Relaxed structures: Fm-3m Pt(111) on P4/mbm Hf3Si2(100)

15 cells of Pt(111) on 4 of Hf3Si2(100), with [31-4] along [01-2]; the film is strained by +0.8% and +0.4% in the plane and −0.7% along its normal. The learned potential PET-MAD placed the film on the substrate, for up to three pairs of terminations. DFT then relaxed up to 6 Å on each side of the interface, with the rest of the substrate held and the rest of the film rigid, and the same atoms of each slab alone.

The interface (Hf48Pt90Si32), relaxed in r2SCAN+rVV10:
170
Lattice="7.2888 6.9865 0 -7.2888 6.9865 0 0 0 40.32" pbc="T T F"
Si 0.001 2.727 7.136
Si -3.643 9.714 7.136
Si 0.001 9.714 7.136
Si 3.645 9.714 7.136
Hf -1.823 4.595 7.541
Hf 1.821 4.596 7.541
Hf -1.823 11.582 7.541
Hf 1.821 11.582 7.541
Hf -5.468 8.229 8.454
Hf -1.823 8.229 8.454
Hf 1.821 8.229 8.454
Hf 5.466 8.229 8.454
Si -3.645 6.122 8.787
Si 0 6.122 8.787
Si 3.644 6.122 8.787
Si 0 13.109 8.787
Hf -3.646 3.494 9.738
Hf -0.002 3.494 9.738
Hf 3.642 3.494 9.738
Hf -0.002 10.48 9.738
Si 0 0.864 10.53
Si -3.644 7.851 10.53
Si 0 7.851 10.53
Si 3.644 7.851 10.53
Hf -5.467 5.783 10.896
Hf -1.823 5.783 10.896
Hf 1.822 5.783 10.896
Hf 5.466 5.783 10.896
Hf -1.822 2.263 11.976
Hf 1.822 2.263 11.976
Hf -1.822 9.25 11.976
Hf 1.822 9.25 11.976
Si -3.644 4.357 12.311
Si 0 4.357 12.311
Si 3.644 4.357 12.311
Si 0 11.344 12.311
Hf 0 0 13.175
Hf -3.644 6.986 13.175
Hf 0 6.986 13.175
Hf 3.644 6.987 13.175
Si 0 2.629 14.04
Si -3.644 9.615 14.04
Si 0 9.615 14.04
Si 3.644 9.615 14.04
Hf -1.822 4.703 14.386
Hf 1.822 4.704 14.386
Hf -1.822 11.69 14.386
Hf 1.822 11.69 14.386
Hf -5.471 8.205 15.479
Hf -1.828 8.198 15.473
Hf 1.826 8.197 15.478
Hf 5.468 8.207 15.483
Si -3.659 6.125 15.796
Si 0.004 6.123 15.798
Si 3.656 6.127 15.803
Si -0.007 13.118 15.8
Hf 0.009 3.479 16.646
Hf -3.635 10.473 16.678
Hf -0.008 10.467 16.667
Hf 3.626 10.468 16.657
Si -0.004 0.864 17.631
Si -0.002 7.838 17.584
Si -3.665 7.852 17.598
Si 3.662 7.854 17.614
Hf -5.503 5.783 17.825
Hf -1.848 5.786 17.806
Hf 1.858 5.793 17.823
Hf 5.479 5.781 17.842
Hf -1.82 2.366 19.056
Hf 1.82 2.354 19.068
Si 0.027 4.351 19.148
Hf -1.822 9.26 19.1
Hf 1.815 9.261 19.101
Si -3.699 4.309 19.186
Si -0.022 11.267 19.216
Si 3.675 4.315 19.256
Hf -0.002 6.939 20.196
Hf -3.827 6.971 20.265
Hf 3.826 6.968 20.303
Hf -0.018 13.921 20.394
Pt -1.853 4.87 20.515
Pt 1.838 4.943 20.633
Pt 1.776 11.75 20.64
Pt -1.775 11.755 20.716
Pt 0.003 2.909 21.136
Pt -3.606 9.722 21.243
Pt 0.008 9.569 21.272
Pt 3.569 9.726 21.271
Pt -1.883 7.575 21.89
Pt 1.871 7.591 21.916
Pt -5.548 8.102 21.978
Pt 5.55 8.144 22.01
Pt -3.602 5.376 22.374
Pt -0.155 5.411 22.494
Pt 3.65 5.48 22.507
Pt 0.063 12.085 22.642
Pt 0.009 0.337 23.919
Pt 2.844 2.827 23.911
Pt 0.147 2.996 23.858
Pt -2.483 3.236 24.006
Pt 0.18 9.946 24.126
Pt 1.771 5.147 24.23
Pt -4.613 7.114 24.227
Pt 2.569 8.749 24.187
Pt -2.056 11.422 24.236
Pt 4.709 7.153 24.259
Pt 0.3 7.306 24.274
Pt -2.129 8.67 24.261
Pt 2.277 11.475 24.296
Pt -2.028 5.92 24.361
Pt -1.476 1.662 26.293
Pt 3.378 4.451 26.333
Pt 0.974 3.015 26.379
Pt -1.397 4.365 26.394
Pt 5.83 5.913 26.429
Pt -6.346 7.272 26.406
Pt -3.911 8.661 26.426
Pt 3.415 10.063 26.449
Pt -3.851 5.84 26.463
Pt 0.926 5.812 26.543
Pt 3.318 7.214 26.465
Pt -1.428 7.283 26.525
Pt 0.97 8.704 26.473
Pt -1.456 10.099 26.49
Pt 0.91 11.521 26.495
Pt -0.652 3.082 28.682
Pt -3.082 4.479 28.682
Pt 1.777 4.479 28.682
Pt -5.511 5.877 28.682
Pt -0.652 5.877 28.682
Pt 4.207 5.877 28.682
Pt -3.082 7.274 28.682
Pt 1.777 7.274 28.682
Pt 6.636 7.274 28.682
Pt -5.511 8.671 28.682
Pt -0.652 8.671 28.682
Pt 4.207 8.671 28.682
Pt -3.082 10.069 28.682
Pt 1.777 10.068 28.682
Pt -0.652 11.466 28.682
Pt 0.161 1.686 30.914
Pt -2.269 3.084 30.914
Pt 2.59 3.084 30.914
Pt 0.161 4.481 30.914
Pt -2.269 5.878 30.914
Pt 2.59 5.878 30.914
Pt -4.699 7.276 30.914
Pt 0.161 7.276 30.914
Pt 5.02 7.276 30.914
Pt -2.269 8.673 30.914
Pt 2.59 8.673 30.914
Pt 0.161 10.07 30.914
Pt -2.269 11.467 30.914
Pt 2.59 11.467 30.914
Pt 0.161 12.865 30.914
Pt -1.456 1.69 33.186
Pt 0.974 3.088 33.186
Pt -1.456 4.485 33.186
Pt 3.403 4.485 33.186
Pt -3.885 5.882 33.186
Pt 0.974 5.882 33.186
Pt 5.833 5.882 33.186
Pt -6.315 7.279 33.186
Pt -1.456 7.279 33.186
Pt 3.403 7.279 33.186
Pt -3.885 8.677 33.186
Pt 0.974 8.677 33.186
Pt -1.456 10.074 33.186
Pt 3.403 10.074 33.186
Pt 0.974 11.471 33.186

The strained slab of Fm-3m Pt(111) alone (Pt90), relaxed in r2SCAN+rVV10:
90
Lattice="7.2888 6.9865 0 -7.2888 6.9865 0 0 0 25.6" pbc="T T F"
Pt 1.719 1.656 7.216
Pt -0.711 3.054 7.216
Pt -3.141 4.451 7.216
Pt 1.719 4.451 7.216
Pt -5.57 5.848 7.216
Pt -0.711 5.848 7.216
Pt 4.148 5.848 7.216
Pt -3.141 7.245 7.216
Pt 1.719 7.245 7.216
Pt 6.578 7.246 7.216
Pt -0.711 8.643 7.216
Pt 4.148 8.643 7.216
Pt -3.141 10.04 7.216
Pt 1.719 10.04 7.216
Pt -0.711 11.437 7.216
Pt 0.091 1.655 9.481
Pt -2.339 3.052 9.481
Pt 2.52 3.052 9.481
Pt 0.091 4.449 9.481
Pt -2.339 5.847 9.481
Pt 2.52 5.847 9.481
Pt -4.768 7.244 9.481
Pt 0.091 7.244 9.481
Pt 4.95 7.244 9.481
Pt -2.339 8.641 9.481
Pt 2.52 8.641 9.481
Pt 0.091 10.038 9.481
Pt -2.339 11.436 9.481
Pt 2.52 11.436 9.481
Pt 0.091 12.833 9.481
Pt -1.521 1.654 11.699
Pt 0.909 3.051 11.699
Pt -1.521 4.448 11.699
Pt 3.339 4.448 11.699
Pt -3.95 5.845 11.699
Pt 0.909 5.846 11.699
Pt 5.768 5.846 11.699
Pt -6.38 7.243 11.699
Pt -1.521 7.243 11.699
Pt 3.339 7.243 11.699
Pt -3.95 8.64 11.699
Pt 0.909 8.64 11.699
Pt -1.521 10.037 11.699
Pt 3.339 10.037 11.699
Pt 0.909 11.435 11.699
Pt 1.718 1.654 13.914
Pt -0.711 3.051 13.914
Pt -3.141 4.448 13.914
Pt 1.718 4.448 13.914
Pt -5.571 5.846 13.914
Pt -0.711 5.846 13.914
Pt 4.148 5.846 13.914
Pt -3.141 7.243 13.914
Pt 1.718 7.243 13.914
Pt 6.577 7.243 13.914
Pt -0.711 8.64 13.914
Pt 4.148 8.64 13.914
Pt -3.141 10.037 13.914
Pt 1.718 10.037 13.914
Pt -0.711 11.435 13.914
Pt 0.102 1.655 16.146
Pt -2.328 3.053 16.146
Pt 2.531 3.053 16.146
Pt 0.102 4.45 16.146
Pt -2.328 5.847 16.146
Pt 2.531 5.847 16.146
Pt -4.758 7.244 16.146
Pt 0.102 7.244 16.146
Pt 4.961 7.245 16.146
Pt -2.328 8.642 16.146
Pt 2.531 8.642 16.146
Pt 0.102 10.039 16.146
Pt -2.328 11.436 16.146
Pt 2.531 11.436 16.146
Pt 0.102 12.834 16.146
Pt -1.515 1.659 18.419
Pt 0.915 3.057 18.419
Pt -1.515 4.454 18.419
Pt 3.344 4.454 18.419
Pt -3.944 5.851 18.419
Pt 0.915 5.851 18.419
Pt 5.774 5.851 18.419
Pt -6.374 7.248 18.419
Pt -1.515 7.248 18.419
Pt 3.344 7.248 18.419
Pt -3.944 8.646 18.419
Pt 0.915 8.646 18.419
Pt -1.515 10.043 18.419
Pt 3.344 10.043 18.419
Pt 0.915 11.44 18.419

The interface (Hf48Pt90Si32), relaxed in r2SCAN+rVV10:
170
Lattice="7.2888 6.9865 0 -7.2888 6.9865 0 0 0 40.32" pbc="T T F"
Hf -5.47 8.17 7.28
Hf -1.825 8.17 7.28
Hf 1.819 8.17 7.28
Hf 5.463 8.17 7.28
Si -3.647 6.174 7.52
Si -0.002 6.174 7.52
Si 3.642 6.174 7.52
Si -0.002 13.161 7.52
Hf -0.003 3.489 8.286
Hf -3.647 10.475 8.286
Hf -0.003 10.475 8.286
Hf 3.641 10.475 8.286
Si -0.002 0.877 9.236
Si -3.646 7.863 9.236
Si -0.002 7.863 9.236
Si 3.642 7.864 9.236
Hf -5.468 5.804 9.59
Hf -1.823 5.804 9.59
Hf 1.821 5.804 9.59
Hf 5.465 5.804 9.59
Hf -1.823 2.3 10.603
Hf 1.821 2.3 10.603
Hf -1.823 9.287 10.603
Hf 1.821 9.287 10.603
Si -3.645 4.351 10.963
Si -0.001 4.351 10.963
Si 3.644 4.351 10.963
Si -0.001 11.338 10.963
Hf -3.648 6.985 11.844
Hf -0.004 6.985 11.844
Hf 3.641 6.985 11.844
Hf 7.285 6.985 11.844
Si 0 2.629 12.685
Si -3.644 9.615 12.685
Si 0 9.615 12.685
Si 3.644 9.615 12.685
Hf -1.822 4.703 13.032
Hf 1.822 4.704 13.032
Hf -1.822 11.69 13.032
Hf 1.822 11.69 13.032
Hf -5.467 8.197 14.104
Hf -1.822 8.197 14.104
Hf 1.822 8.197 14.104
Hf 5.467 8.197 14.104
Si -3.644 6.122 14.45
Si 0 6.122 14.45
Si 3.644 6.122 14.45
Si 0 13.109 14.45
Hf 0.023 3.494 15.286
Hf -3.609 10.467 15.321
Hf -0.029 10.473 15.336
Hf 3.617 10.485 15.263
Si 0 0.856 16.181
Si -3.633 7.826 16.203
Si -0.01 7.824 16.215
Si 3.635 7.85 16.185
Hf -5.492 5.804 16.547
Hf -1.834 5.796 16.529
Hf 1.846 5.764 16.532
Hf 5.479 5.782 16.498
Hf -1.837 2.325 17.466
Hf 1.842 2.3 17.494
Hf 1.801 9.286 17.521
Hf -1.823 9.246 17.646
Si -3.663 4.357 17.815
Si 3.714 4.346 17.918
Si -0.006 4.38 17.86
Si -0.058 11.351 17.957
Hf 3.806 6.952 18.838
Hf -3.657 6.957 19.041
Hf -0.055 6.966 19.032
Hf 7.219 6.956 19.032
Si 0.229 2.554 19.542
Si -3.771 9.522 19.711
Hf -1.888 4.588 19.822
Hf 1.842 4.691 19.794
Si -0.116 9.564 19.773
Hf 1.918 11.518 19.823
Si 2.159 8.612 20.002
Pt -1.975 1.901 20.073
Hf -1.896 11.597 20.188
Pt -1.754 6.8 21.281
Pt -6.378 6.572 21.431
Pt 2.903 6.614 21.455
Pt 5.537 6.738 21.526
Pt -4.125 8.076 21.593
Pt -3.866 5.309 21.746
Pt 0.543 8.101 21.674
Pt 0.737 2.46 21.776
Pt 3.237 3.875 21.834
Pt 0.412 5.346 21.794
Pt -1.81 9.483 21.834
Pt 3.174 9.557 21.803
Pt 0.457 10.895 21.84
Pt -1.69 3.66 22.193
Pt 4.033 7.997 23.918
Pt 3.973 5.297 23.977
Pt 6.463 6.571 23.963
Pt -3.282 6.651 24.046
Pt 1.556 6.663 23.998
Pt -5.705 7.964 23.954
Pt -0.898 8.005 24.038
Pt 1.529 12.199 24
Pt 1.52 3.868 24.056
Pt -3.353 9.417 24.103
Pt 1.503 9.428 24.062
Pt -0.984 10.839 24.127
Pt -0.792 2.267 24.177
Pt -3.386 3.826 24.174
Pt -0.92 5.231 24.191
Pt -0.042 0.963 26.333
Pt 2.33 2.414 26.293
Pt -0.08 3.804 26.348
Pt 2.338 5.234 26.294
Pt -4.936 6.601 26.278
Pt -0.058 6.638 26.317
Pt 4.795 6.611 26.255
Pt -2.505 8.019 26.32
Pt 2.38 8.014 26.271
Pt -0.086 9.408 26.323
Pt 4.788 9.37 26.312
Pt -2.557 10.828 26.336
Pt 2.323 10.799 26.337
Pt -0.089 12.186 26.303
Pt -2.531 5.224 26.357
Pt 0.738 2.417 28.539
Pt -1.692 3.814 28.539
Pt 3.167 3.814 28.539
Pt -4.122 5.212 28.539
Pt 0.738 5.212 28.539
Pt -6.551 6.609 28.539
Pt -1.692 6.609 28.539
Pt 3.167 6.609 28.539
Pt -4.122 8.006 28.539
Pt 0.738 8.006 28.539
Pt 5.597 8.006 28.539
Pt -1.692 9.404 28.539
Pt 3.167 9.404 28.539
Pt 0.738 10.801 28.539
Pt -1.692 12.198 28.539
Pt -0.879 2.419 30.771
Pt -3.309 3.816 30.771
Pt 1.551 3.816 30.771
Pt -0.879 5.213 30.771
Pt 3.98 5.213 30.771
Pt -3.309 6.611 30.771
Pt 1.551 6.611 30.771
Pt 6.41 6.611 30.771
Pt -5.738 8.008 30.771
Pt -0.879 8.008 30.771
Pt 3.98 8.008 30.771
Pt -3.309 9.405 30.771
Pt 1.551 9.405 30.771
Pt -0.879 10.803 30.771
Pt 1.551 12.2 30.771
Pt -0.066 1.025 33.043
Pt -2.495 2.423 33.043
Pt 2.364 2.423 33.043
Pt -0.066 3.82 33.043
Pt -2.495 5.217 33.043
Pt 2.364 5.217 33.043
Pt -4.925 6.615 33.043
Pt -0.066 6.615 33.043
Pt 4.793 6.615 33.043
Pt -2.495 8.012 33.043
Pt 2.364 8.012 33.043
Pt -0.066 9.409 33.043
Pt -2.495 10.806 33.043
Pt 2.364 10.806 33.043
Pt -0.066 12.204 33.043

The interface (Hf48Pt90Si32), relaxed in r2SCAN+rVV10:
170
Lattice="7.2888 6.9865 0 -7.2888 6.9865 0 0 0 40.32" pbc="T T F"
Hf -0.001 0.05 7.154
Hf -3.645 7.037 7.154
Hf -0.001 7.037 7.154
Hf 3.643 7.037 7.154
Si -0.001 2.673 7.902
Si -3.645 9.66 7.902
Si -0.001 9.66 7.902
Si 3.644 9.66 7.902
Hf -1.824 4.725 8.289
Hf 1.821 4.725 8.289
Hf -1.824 11.711 8.289
Hf 1.821 11.711 8.289
Hf -5.466 8.195 9.331
Hf -1.822 8.195 9.331
Hf 1.822 8.195 9.331
Hf 5.467 8.195 9.331
Si -3.644 6.121 9.678
Si 0 6.121 9.678
Si 3.645 6.121 9.678
Si 0 13.108 9.678
Hf -3.645 3.501 10.54
Hf -0.001 3.501 10.54
Hf 3.643 3.501 10.54
Hf -0.001 10.488 10.54
Si 0.001 0.863 11.41
Si -3.644 7.85 11.41
Si 0 7.85 11.41
Si 3.645 7.85 11.41
Hf -5.467 5.775 11.756
Hf -1.823 5.775 11.756
Hf 1.822 5.775 11.756
Hf 5.466 5.775 11.756
Hf -1.822 2.283 12.815
Hf 1.822 2.283 12.815
Hf -1.822 9.269 12.815
Hf 1.822 9.269 12.815
Si -3.644 4.357 13.16
Si 0 4.357 13.16
Si 3.644 4.357 13.16
Si 0 11.344 13.16
Hf 0 0 14.025
Hf -3.644 6.986 14.025
Hf 0 6.986 14.025
Hf 3.644 6.987 14.025
Si 0 2.629 14.889
Si -3.644 9.615 14.889
Si 0 9.615 14.889
Si 3.644 9.615 14.889
Hf -1.805 4.707 15.247
Hf 1.834 4.69 15.249
Hf -1.833 11.677 15.248
Hf 1.804 11.694 15.249
Hf 1.824 8.191 16.248
Hf -5.487 8.16 16.288
Hf -1.802 8.161 16.289
Hf 5.463 8.194 16.253
Si 0.034 6.096 16.642
Si -0.036 13.087 16.643
Si -3.645 6.077 16.652
Si 3.646 6.099 16.654
Hf -3.65 3.52 17.532
Hf 0.061 3.49 17.56
Hf -3.643 10.448 17.581
Hf -0.054 10.478 17.559
Si -3.651 7.807 18.24
Si 3.638 7.916 18.215
Si -0.078 0.841 18.27
Si 0.081 7.823 18.266
Hf -5.562 5.746 18.78
Hf -1.734 5.748 18.78
Hf 1.898 5.803 18.836
Hf 5.398 5.818 18.839
Hf -1.91 2.321 19.702
Hf 1.897 9.302 19.71
Hf 1.745 1.92 19.827
Hf -1.752 8.922 19.777
Si 3.66 3.87 20.164
Si 0.138 4.223 20.163
Si -0.153 11.224 20.186
Si -3.659 4.413 20.269
Pt -3.666 6.859 20.474
Pt 3.642 7.218 20.488
Pt 1.07 5.996 21.526
Pt -1.682 4.651 21.609
Pt 6.097 5.971 21.576
Pt 1.658 11.616 21.643
Pt -6.054 7.289 21.897
Pt -1.285 7.356 21.884
Pt -3.604 9.065 21.938
Pt 3.65 9.675 21.936
Pt -1.098 1.673 22.041
Pt 1.172 3.284 22.058
Pt 3.547 5.039 22.072
Pt 1.141 8.614 22.05
Pt -1.121 10.223 22.072
Pt -2.78 4.481 24.093
Pt -5.112 5.859 24.072
Pt -0.354 5.868 24.102
Pt 2.136 7.215 24.113
Pt -2.836 7.277 24.096
Pt -0.264 0.265 24.225
Pt -0.418 3.122 24.248
Pt 4.665 5.948 24.242
Pt 4.508 8.63 24.234
Pt -5.221 8.698 24.207
Pt 2.078 10.054 24.192
Pt -0.224 11.52 24.226
Pt 2.082 4.528 24.267
Pt -0.435 8.653 24.262
Pt -2.785 10.174 24.257
Pt -4.384 4.481 26.404
Pt -1.966 5.887 26.395
Pt 2.937 5.911 26.441
Pt -4.373 7.268 26.406
Pt 0.482 7.258 26.419
Pt 2.904 8.664 26.438
Pt 0.489 1.718 26.466
Pt -1.976 3.116 26.468
Pt 2.903 3.096 26.468
Pt 0.461 4.51 26.456
Pt 5.381 7.307 26.48
Pt -1.982 8.663 26.463
Pt 0.478 10.048 26.457
Pt -1.917 11.478 26.479
Pt 0.523 12.874 26.466
Pt -1.128 1.701 28.673
Pt 1.302 3.099 28.673
Pt -1.128 4.496 28.673
Pt 3.732 4.496 28.673
Pt -3.557 5.893 28.673
Pt 1.302 5.893 28.673
Pt -5.987 7.291 28.673
Pt -1.128 7.291 28.673
Pt 3.731 7.291 28.673
Pt -3.557 8.688 28.673
Pt 1.302 8.688 28.673
Pt -1.128 10.085 28.673
Pt 3.731 10.085 28.673
Pt 1.302 11.482 28.673
Pt -1.128 12.88 28.673
Pt -0.315 0.306 30.906
Pt -0.315 3.1 30.906
Pt -2.744 4.498 30.906
Pt 2.115 4.498 30.906
Pt -5.174 5.895 30.906
Pt -0.315 5.895 30.906
Pt 4.545 5.895 30.906
Pt -2.744 7.292 30.906
Pt 2.115 7.292 30.906
Pt -5.174 8.69 30.906
Pt -0.315 8.69 30.906
Pt 4.545 8.69 30.906
Pt -2.744 10.087 30.906
Pt 2.115 10.087 30.906
Pt -0.315 11.484 30.906
Pt 0.498 1.707 33.178
Pt -1.931 3.104 33.178
Pt 2.928 3.104 33.178
Pt -4.361 4.502 33.178
Pt 0.498 4.502 33.178
Pt -1.931 5.899 33.178
Pt 2.928 5.899 33.178
Pt -4.361 7.296 33.178
Pt 0.498 7.296 33.178
Pt 5.358 7.296 33.178
Pt -1.931 8.693 33.178
Pt 2.928 8.694 33.178
Pt 0.499 10.091 33.178
Pt -1.931 11.488 33.178
Pt 0.498 12.885 33.178
